Relaxed surfaces of CaMn4O5 (P-1)

Miller indices refer to the conventional cell with roughly a = 6.4 Å, b = 5.5 Å, c = 7.8 Å, alpha = 61.9°, beta = 90.0°, gamma = 106.8°. A slab's termination, or an adsorbate's site, needn't be the most stable one. Unless it was free, the lattice is the bulk crystal's, which may come from another functional.

A (-111) slab (12 Ca, 48 Mn and 60 O atoms), relaxed in r2SCAN+U:
120
Lattice="7.1079 0 0 -0.0417 14.3101 0 0 0 26.4029" pbc="T T F"
Ca 1.046 6.789 7.408
Ca 1.025 13.944 7.408
O 5.978 0.472 7.524
O 5.957 7.627 7.524
Mn 3.944 1.11 7.639
O 1.847 1.842 7.58
Mn 6.711 2.539 7.626
O 0.221 4.596 7.604
O 3.243 6.004 7.585
Mn 3.923 8.265 7.639
O 1.827 8.997 7.58
Mn 6.691 9.694 7.626
O 0.2 11.751 7.604
O 3.222 13.159 7.585
O 4.597 3.206 7.652
Mn 2.48 3.885 7.651
Mn 5.235 5.293 7.652
O 4.576 10.361 7.652
Mn 2.459 11.04 7.651
Mn 5.214 12.448 7.652
Ca 6.051 0.358 9.836
O 3.862 1.113 9.849
Mn 1.807 1.796 9.788
O 6.806 2.55 9.831
Mn 4.654 3.236 9.83
O 2.488 3.946 9.769
Mn 0.35 4.647 9.819
O 5.276 5.326 9.841
Mn 3.163 6.095 9.785
O 1.114 6.777 9.789
Ca 6.03 7.514 9.836
O 3.841 8.268 9.849
Mn 1.786 8.951 9.788
O 6.785 9.705 9.831
Mn 4.633 10.391 9.83
O 2.467 11.101 9.769
Mn 0.329 11.802 9.819
O 5.255 12.481 9.841
Mn 3.142 13.25 9.785
O 1.093 13.932 9.789
O 0.322 4.717 12.016
Mn 1.104 6.839 12.044
O 0.301 11.872 12.016
Mn 1.083 13.994 12.044
O 6.083 0.356 12.144
Mn 3.91 1.072 12.098
O 1.743 1.76 12.072
Mn 6.757 2.496 12.082
O 4.716 3.204 12.069
Ca 2.522 3.94 12.056
Mn 5.357 5.387 12.087
O 3.243 6.144 12.066
O 6.063 7.511 12.144
Mn 3.89 8.227 12.098
O 1.722 8.915 12.072
Mn 6.736 9.651 12.082
O 4.695 10.359 12.069
Ca 2.501 11.095 12.056
Mn 5.336 12.542 12.087
O 3.222 13.299 12.066
Mn 6.117 0.401 14.305
O 3.944 1.117 14.259
O 6.764 2.484 14.337
Mn 4.65 3.24 14.316
Ca 0.377 4.688 14.347
O 5.291 5.424 14.334
Mn 3.25 6.132 14.321
O 1.156 6.868 14.331
Mn 6.097 7.556 14.305
O 3.923 8.272 14.259
O 6.743 9.639 14.337
Mn 4.629 10.395 14.316
Ca 0.356 11.843 14.347
O 5.27 12.579 14.334
Mn 3.229 13.287 14.321
O 1.135 14.023 14.331
Mn 1.795 1.788 14.358
O 2.577 3.91 14.387
Mn 1.774 8.943 14.358
O 2.556 11.065 14.387
O 6.166 0.36 16.554
Ca 3.976 1.114 16.567
O 1.785 1.851 16.614
Mn 6.844 2.533 16.618
O 4.731 3.302 16.562
Mn 2.549 3.981 16.584
O 0.411 4.682 16.634
Mn 5.353 5.392 16.573
O 3.201 6.078 16.572
Mn 1.092 6.832 16.615
O 6.145 7.515 16.554
Ca 3.956 8.269 16.567
O 1.764 9.006 16.614
Mn 6.823 9.688 16.618
O 4.71 10.457 16.562
Mn 2.528 11.136 16.584
O 0.39 11.837 16.634
Mn 5.332 12.547 16.573
O 3.18 13.233 16.572
Mn 1.071 13.987 16.615
Mn 6.084 0.363 18.763
O 6.764 2.623 18.818
Mn 4.772 3.335 18.751
O 2.678 4.032 18.799
Mn 0.419 4.743 18.752
O 5.41 5.421 18.751
Mn 3.295 6.089 18.776
O 1.052 6.786 18.823
Mn 6.063 7.518 18.763
O 6.743 9.778 18.818
Mn 4.751 10.49 18.751
O 2.657 11.187 18.799
Mn 0.398 11.898 18.752
O 5.389 12.576 18.751
Mn 3.275 13.244 18.776
O 1.031 13.941 18.823
O 4.05 1.001 18.879
O 4.029 8.156 18.879
Ca 1.853 1.838 18.995
Ca 1.832 8.993 18.995

A (-111) slab (12 Ca, 48 Mn and 60 O atoms), relaxed in r2SCAN+U:
120
Lattice="7.1079 0 0 -0.0417 14.3101 0 0 0 26.4421" pbc="T T F"
Ca 0.393 4.672 7.47
Ca 0.373 11.827 7.47
Mn 6.078 0.411 7.643
O 3.957 1.093 7.567
O 6.697 2.472 7.612
Mn 4.611 3.214 7.645
O 2.597 3.891 7.608
O 5.306 5.482 7.644
O 1.171 6.88 7.613
Mn 6.057 7.566 7.643
O 3.936 8.248 7.567
O 6.676 9.627 7.612
Mn 4.59 10.369 7.645
O 2.576 11.046 7.608
O 5.285 12.637 7.644
O 1.151 14.035 7.613
Mn 1.832 1.772 7.658
Mn 3.27 6.141 7.66
Mn 1.811 8.927 7.658
Mn 3.249 13.296 7.66
O 6.184 0.381 9.846
O 1.792 1.865 9.8
Mn 6.837 2.558 9.826
O 4.71 3.303 9.841
Mn 2.555 4 9.804
O 0.425 4.67 9.822
Mn 5.394 5.387 9.842
Mn 1.086 6.797 9.824
O 6.163 7.536 9.846
O 1.771 9.02 9.8
Mn 6.817 9.713 9.826
O 4.689 10.458 9.841
Mn 2.534 11.155 9.804
O 0.404 11.825 9.822
Mn 5.373 12.542 9.842
Mn 1.065 13.952 9.824
Ca 3.993 1.104 9.86
O 3.195 6.078 9.857
Ca 3.972 8.259 9.86
O 3.175 13.233 9.857
O 5.416 5.426 12.013
O 5.395 12.581 12.013
Mn 6.123 0.411 12.082
Ca 1.836 1.835 12.124
O 6.767 2.598 12.104
Mn 4.727 3.297 12.084
O 2.613 4.014 12.086
Mn 0.461 4.703 12.051
Mn 3.249 6.093 12.108
O 1.086 6.788 12.094
Mn 6.102 7.566 12.082
Ca 1.815 8.99 12.124
O 6.746 9.753 12.104
Mn 4.706 10.452 12.084
O 2.592 11.169 12.086
Mn 0.44 11.858 12.051
Mn 3.228 13.248 12.108
O 1.065 13.943 12.094
O 4.054 1.09 12.165
O 4.033 8.245 12.165
O 6.203 0.472 14.348
Mn 4.04 1.166 14.334
O 0.522 4.661 14.338
Ca 5.453 5.424 14.318
O 3.235 6.169 14.277
O 6.182 7.627 14.348
Mn 4.02 8.321 14.334
O 0.501 11.816 14.338
Ca 5.433 12.579 14.318
O 3.215 13.325 14.277
O 1.873 1.833 14.429
Mn 6.828 2.556 14.391
O 4.676 3.245 14.356
Mn 2.562 3.963 14.358
Mn 1.166 6.848 14.36
O 1.852 8.988 14.429
Mn 6.807 9.711 14.391
O 4.655 10.4 14.356
Mn 2.541 11.118 14.358
Mn 1.145 14.003 14.36
Mn 6.203 0.462 16.618
O 4.094 1.182 16.585
Mn 1.895 1.872 16.601
O 6.864 2.589 16.62
Mn 4.734 3.259 16.638
O 2.579 3.956 16.601
Mn 0.452 4.701 16.616
O 5.497 5.394 16.642
Ca 3.296 6.156 16.582
O 1.105 6.878 16.596
Mn 6.182 7.617 16.618
O 4.073 8.337 16.585
Mn 1.874 9.027 16.601
O 6.843 9.744 16.62
Mn 4.713 10.414 16.638
O 2.559 11.111 16.601
Mn 0.431 11.856 16.616
O 5.476 12.549 16.642
Ca 3.275 13.311 16.582
O 1.085 14.033 16.596
O 6.118 0.379 18.829
Mn 4.019 1.118 18.782
O 1.983 1.777 18.799
O 4.692 3.368 18.834
Mn 2.678 4.045 18.797
O 0.592 4.787 18.83
Mn 5.457 5.488 18.784
Mn 1.211 6.848 18.799
O 6.097 7.535 18.829
Mn 3.998 8.274 18.782
O 1.962 8.932 18.799
O 4.672 10.523 18.834
Mn 2.657 11.201 18.797
O 0.571 11.942 18.83
Mn 5.436 12.643 18.784
Mn 1.191 14.003 18.799
O 3.332 6.166 18.875
O 3.312 13.321 18.875
Ca 6.896 2.587 18.972
Ca 6.875 9.742 18.972

A (212) slab (20 Ca, 80 Mn and 100 O atoms), relaxed in r2SCAN+U:
200
Lattice="14.2115 0 0 -0.0579 14.3011 0 0 0 24.1722" pbc="T T F"
Ca 11.982 4.233 7.467
Ca 0.724 5.76 7.464
O 12.654 6.527 7.545
Ca 4.847 11.383 7.467
Ca 7.8 12.91 7.464
O 5.519 13.677 7.545
Mn 3.528 0.028 7.628
Mn 10.724 0.022 7.642
O 1.477 0.668 7.563
O 8.501 0.813 7.588
Mn 13.529 1.385 7.618
O 11.383 2.013 7.613
O 4.168 2.176 7.641
Mn 2.111 2.809 7.636
O 0.062 3.463 7.563
O 6.966 3.549 7.643
O 9.769 4.914 7.602
O 2.95 5.098 7.629
Mn 7.773 5.688 7.608
O 5.755 6.443 7.57
Mn 3.589 7.173 7.642
Mn 10.605 7.179 7.628
O 8.554 7.818 7.563
O 1.366 7.963 7.588
Mn 6.394 8.536 7.618
O 4.249 9.164 7.613
O 11.245 9.327 7.641
Mn 9.188 9.96 7.636
O 7.138 10.614 7.563
O 14.043 10.699 7.643
O 2.634 12.064 7.602
O 10.027 12.248 7.629
Mn 0.638 12.839 7.608
O 12.832 13.594 7.57
Mn 6.297 1.449 7.654
Mn 9.082 2.829 7.658
Mn 4.927 4.278 7.653
Mn 13.374 8.6 7.654
Mn 1.947 9.98 7.658
Mn 12.004 11.429 7.653
O 10.603 0.032 9.849
Mn 8.539 0.715 9.778
O 6.404 1.431 9.787
O 13.476 1.491 9.836
Mn 11.385 2.148 9.806
Mn 4.277 2.169 9.835
O 2.141 2.918 9.82
O 9.235 2.855 9.791
Mn 7.102 3.593 9.824
Mn 14.184 3.577 9.803
O 12.038 4.292 9.796
Mn 2.792 5.002 9.821
Mn 9.928 5.015 9.81
O 0.644 5.736 9.787
Mn 12.747 6.423 9.798
O 10.71 7.139 9.84
O 3.468 7.182 9.849
Mn 1.404 7.866 9.778
O 6.341 8.642 9.836
O 13.481 8.581 9.787
Mn 4.251 9.298 9.806
Mn 11.354 9.319 9.835
O 2.1 10.006 9.791
O 9.218 10.069 9.82
Mn -0.033 10.744 9.824
Mn 7.05 10.728 9.803
O 4.903 11.443 9.796
Mn 2.794 12.165 9.81
Mn 9.869 12.153 9.821
O 7.721 12.887 9.787
Mn 5.612 13.574 9.798
O 3.575 14.29 9.84
Ca 1.451 0.712 9.872
O 4.95 4.222 9.873
O 7.841 5.643 9.872
Ca 5.649 6.414 9.871
Ca 8.528 7.863 9.872
O 12.027 11.373 9.873
O 0.707 12.794 9.872
Ca 12.726 13.565 9.871
O 0.042 3.597 11.991
Mn 12.104 4.328 12.038
O 2.856 5.013 11.997
Mn 0.714 5.751 12.009
O 7.119 10.748 11.991
Mn 4.969 11.478 12.038
O 9.933 12.164 11.997
Mn 7.791 12.901 12.009
Mn 10.674 0.032 12.075
O 8.586 0.654 12.076
Ca 6.38 1.419 12.086
Mn 13.503 1.439 12.119
O 4.181 2.14 12.092
O 11.472 2.172 12.08
Mn 2.15 2.873 12.054
Ca 9.273 2.893 12.086
O 7.066 3.658 12.097
Mn 4.979 4.28 12.097
O 9.966 5.091 12.087
O 12.763 6.371 12.085
Mn 10.625 7.135 12.134
Mn 3.539 7.183 12.075
O 1.452 7.804 12.076
Mn 6.368 8.59 12.119
Ca 13.457 8.57 12.086
O 4.337 9.323 12.08
O 11.257 9.291 12.092
Ca 2.138 10.043 12.086
Mn 9.227 10.024 12.054
O 14.143 10.809 12.097
Mn 12.056 11.43 12.097
O 2.831 12.242 12.087
O 5.629 13.522 12.085
Mn 3.491 14.285 12.134
O 1.399 0.715 12.181
Mn 7.804 5.712 12.163
O 5.662 6.449 12.175
O 8.476 7.866 12.181
Mn 0.669 12.863 12.163
O 12.738 13.6 12.175
O 10.703 0.09 14.299
Mn 8.551 0.719 14.348
Mn 11.375 2.144 14.337
O 2.177 2.821 14.336
Ca -0.01 3.6 14.301
O 5.049 4.28 14.323
O 12.02 4.323 14.332
Ca 2.869 5.049 14.301
O 0.677 5.82 14.3
O 3.568 7.24 14.299
Mn 1.416 7.87 14.348
Mn 4.241 9.294 14.337
O 9.253 9.972 14.336
Ca 7.067 10.751 14.301
O 12.126 11.431 14.323
O 4.885 11.474 14.332
Ca 9.946 12.199 14.301
O 7.753 12.97 14.3
O 3.615 0.02 14.376
Mn 1.468 0.735 14.369
O 13.511 1.394 14.353
O 6.418 1.457 14.382
Mn 4.267 2.165 14.366
O 9.249 2.881 14.386
Mn 7.114 3.597 14.394
Mn 9.982 5.039 14.374
O 7.874 5.727 14.385
Mn 12.801 6.448 14.363
Mn 5.726 6.461 14.351
O 10.692 7.171 14.376
Mn 8.545 7.885 14.369
O 6.377 8.545 14.353
O 13.494 8.608 14.382
Mn 11.344 9.315 14.366
O 2.114 10.032 14.386
Mn -0.021 10.748 14.394
Mn 2.848 12.19 14.374
O 0.739 12.877 14.385
Mn 5.666 13.599 14.363
Mn 12.803 13.611 14.351
Mn 10.726 0.034 16.519
O 8.686 0.763 16.529
Mn 6.571 1.483 16.514
Mn 13.541 1.503 16.536
O 11.485 2.136 16.531
Mn 9.355 2.863 16.518
Mn 4.929 4.29 16.53
Mn 12.125 4.284 16.544
O 5.568 6.365 16.543
Mn 3.591 7.184 16.519
O 1.552 7.914 16.529
Mn 13.648 8.633 16.514
Mn 6.406 8.653 16.536
O 4.35 9.287 16.531
Mn 2.221 10.013 16.518
Mn 4.99 11.434 16.544
Mn 12.005 11.441 16.53
O 12.645 13.516 16.543
O 1.38 0.849 16.609
O 4.269 2.299 16.56
Mn 2.124 2.927 16.554
O 7.152 3.499 16.584
O 14.176 3.644 16.609
O 10.076 4.936 16.628
O 2.762 5.019 16.602
Mn 0.745 5.775 16.565
O 12.961 6.549 16.57
O 8.456 7.999 16.609
O 11.346 9.45 16.56
Mn 9.2 10.078 16.554
O 0.017 10.65 16.584
O 7.041 10.795 16.609
O 2.941 12.087 16.628
O 9.839 12.17 16.602
Mn 7.822 12.925 16.565
O 5.826 13.699 16.57
Ca 3.671 0.08 16.706
Ca 7.794 5.703 16.708
Ca 10.748 7.23 16.706
Ca 0.66 12.853 16.708

A (01-2) slab (20 Ca, 80 Mn and 100 O atoms), relaxed in r2SCAN+U:
200
Lattice="6.4098 0 0 -0.0297 31.8199 0 0 0 24.1792" pbc="T T F"
Ca 2.414 11.89 7.446
Ca 5.604 27.8 7.446
Ca 5.648 5.558 7.46
O 0.543 10.515 7.538
Ca 2.428 21.468 7.46
O 3.733 26.425 7.538
O 0.749 0.776 7.563
Mn 2.427 2.324 7.64
O 4.061 3.798 7.605
O 0.926 3.91 7.622
O 3.822 6.951 7.593
O 0.678 7.37 7.622
Mn 5.61 8.893 7.623
O 4.117 13.531 7.613
O 0.826 13.637 7.617
O 3.939 16.686 7.563
Mn 5.617 18.234 7.64
O 0.841 19.708 7.605
O 4.116 19.82 7.622
O 0.602 22.861 7.593
O 3.868 23.28 7.622
Mn 2.39 24.803 7.623
O 0.898 29.441 7.613
O 4.016 29.547 7.617
O 3.961 0.759 7.683
Mn 5.592 2.287 7.657
Mn 2.508 5.337 7.672
Mn 2.435 8.509 7.666
O 3.844 10.073 7.658
Mn 5.658 12.084 7.661
Mn 2.393 15.129 7.672
Mn 5.621 15.094 7.673
O 0.741 16.669 7.683
Mn 2.372 18.197 7.657
Mn 5.698 21.247 7.672
Mn 5.625 24.419 7.666
O 0.624 25.983 7.658
Mn 2.438 27.994 7.661
Mn 2.401 31.004 7.673
Mn 5.583 31.039 7.672
O 5.579 2.398 9.839
Mn 4.035 3.941 9.844
Mn 0.808 3.984 9.827
O 2.403 5.536 9.767
O 5.605 5.557 9.828
Mn 0.752 7.153 9.784
Mn 4.009 7.158 9.781
O 5.534 8.711 9.835
Ca 0.781 10.337 9.844
Mn 3.978 10.309 9.834
O 2.426 11.97 9.84
O 5.56 11.983 9.839
Mn 0.814 13.557 9.843
O 2.386 15.071 9.811
O 2.359 18.308 9.839
Mn 0.815 19.851 9.844
Mn 3.998 19.894 9.827
O 5.593 21.446 9.767
O 2.385 21.467 9.828
Mn 0.79 23.068 9.781
Mn 3.942 23.063 9.784
O 2.314 24.621 9.835
Mn 0.758 26.219 9.834
Ca 3.971 26.247 9.844
O 2.34 27.893 9.839
O 5.616 27.88 9.84
Mn 4.004 29.467 9.843
O 5.576 30.981 9.811
Ca 0.83 0.798 9.869
Mn 3.995 0.807 9.859
O 2.458 2.423 9.853
O 2.39 8.655 9.88
Mn 3.999 13.477 9.856
O 5.645 15.075 9.9
Mn 0.775 16.717 9.859
Ca 4.02 16.708 9.869
O 5.648 18.333 9.853
O 5.58 24.565 9.88
Mn 0.78 29.387 9.856
O 2.425 30.985 9.9
O 0.758 3.944 11.994
Ca 2.403 5.599 12.043
Mn 5.586 5.626 12.041
O 0.743 7.211 12.049
O 3.991 10.353 12.008
O 3.949 19.854 11.994
Mn 2.367 21.536 12.041
Ca 5.593 21.509 12.043
O 3.933 23.121 12.049
O 0.771 26.263 12.008
O 3.966 0.838 12.075
Mn 2.413 2.368 12.095
Mn 5.596 2.426 12.084
O 4.043 3.956 12.104
O 4.03 7.221 12.08
Mn 5.588 8.74 12.096
Mn 2.394 8.761 12.096
Mn 2.395 11.943 12.083
Mn 5.611 11.964 12.083
O 0.759 13.483 12.099
O 4.047 13.494 12.13
Ca 2.387 15.105 12.136
Mn 5.613 15.078 12.139
O 0.746 16.748 12.075
Mn 2.376 18.336 12.084
Mn 5.603 18.278 12.095
O 0.824 19.866 12.104
O 0.811 23.131 12.08
Mn 2.368 24.65 12.096
Mn 5.584 24.671 12.096
Mn 2.391 27.874 12.083
Mn 5.585 27.853 12.083
O 0.827 29.404 12.13
O 3.949 29.393 12.099
Mn 2.393 30.988 12.139
Ca 5.577 31.015 12.136
O 0.841 0.85 12.185
O 0.798 10.351 12.171
O 4.031 16.76 12.185
O 3.988 26.261 12.171
Mn 3.974 0.853 14.336
O 2.43 2.396 14.341
O 5.551 2.371 14.326
Ca 0.769 3.996 14.31
Mn 4.014 3.987 14.32
O 5.554 5.629 14.28
Mn 3.975 7.147 14.336
Mn 0.79 7.227 14.324
O 2.363 8.735 14.34
O 5.64 8.721 14.34
Mn 0.811 10.396 14.346
Ca 4.008 10.367 14.335
O 2.399 12.049 14.299
O 5.666 11.993 14.344
Mn 0.754 16.763 14.336
O 2.331 18.281 14.326
O 5.62 18.306 14.341
Mn 0.794 19.897 14.32
Ca 3.959 19.906 14.31
O 2.335 21.539 14.28
Mn 0.756 23.057 14.336
Mn 3.98 23.137 14.324
O 2.42 24.631 14.34
O 5.553 24.645 14.34
Ca 0.788 26.277 14.335
Mn 4.002 26.306 14.346
O 2.446 27.903 14.344
O 5.59 27.959 14.299
Mn 0.792 0.81 14.352
O 2.403 5.633 14.368
Mn 0.78 13.547 14.398
Mn 4.038 13.552 14.395
O 5.594 15.147 14.351
O 2.386 15.168 14.412
Mn 3.982 16.72 14.352
O 5.593 21.543 14.368
Mn 0.818 29.462 14.395
Mn 3.97 29.457 14.398
O 2.374 31.057 14.351
O 5.576 31.078 14.412
Mn 2.417 2.507 16.522
Mn 5.582 2.471 16.539
O 4.048 4.035 16.496
Mn 2.397 5.575 16.507
Mn 5.578 5.61 16.506
Mn 5.541 8.62 16.518
O 0.945 10.631 16.521
Mn 2.354 12.196 16.513
Mn 2.281 15.367 16.507
Mn 2.362 18.381 16.539
Mn 5.607 18.417 16.522
O 0.828 19.945 16.496
Mn 2.359 21.52 16.506
Mn 5.587 21.485 16.507
Mn 2.321 24.53 16.518
O 4.135 26.541 16.521
Mn 5.544 28.106 16.513
Mn 5.472 31.277 16.507
O 0.674 0.884 16.557
O 3.948 0.996 16.574
O 0.85 4.018 16.616
O 3.963 7.067 16.563
O 0.672 7.173 16.566
O 4.246 10.189 16.641
Mn 5.589 11.812 16.556
O 4.111 13.335 16.558
O 0.968 13.754 16.587
O 3.864 16.794 16.557
O 0.728 16.906 16.574
O 4.041 19.928 16.616
O 0.743 22.977 16.563
O 3.862 23.083 16.566
O 1.026 26.099 16.641
Mn 2.37 27.721 16.556
O 0.892 29.244 16.558
O 4.158 29.664 16.587
Ca 2.375 8.814 16.733
Ca 5.551 15.146 16.72
Ca 5.565 24.724 16.733
Ca 2.331 31.056 16.72
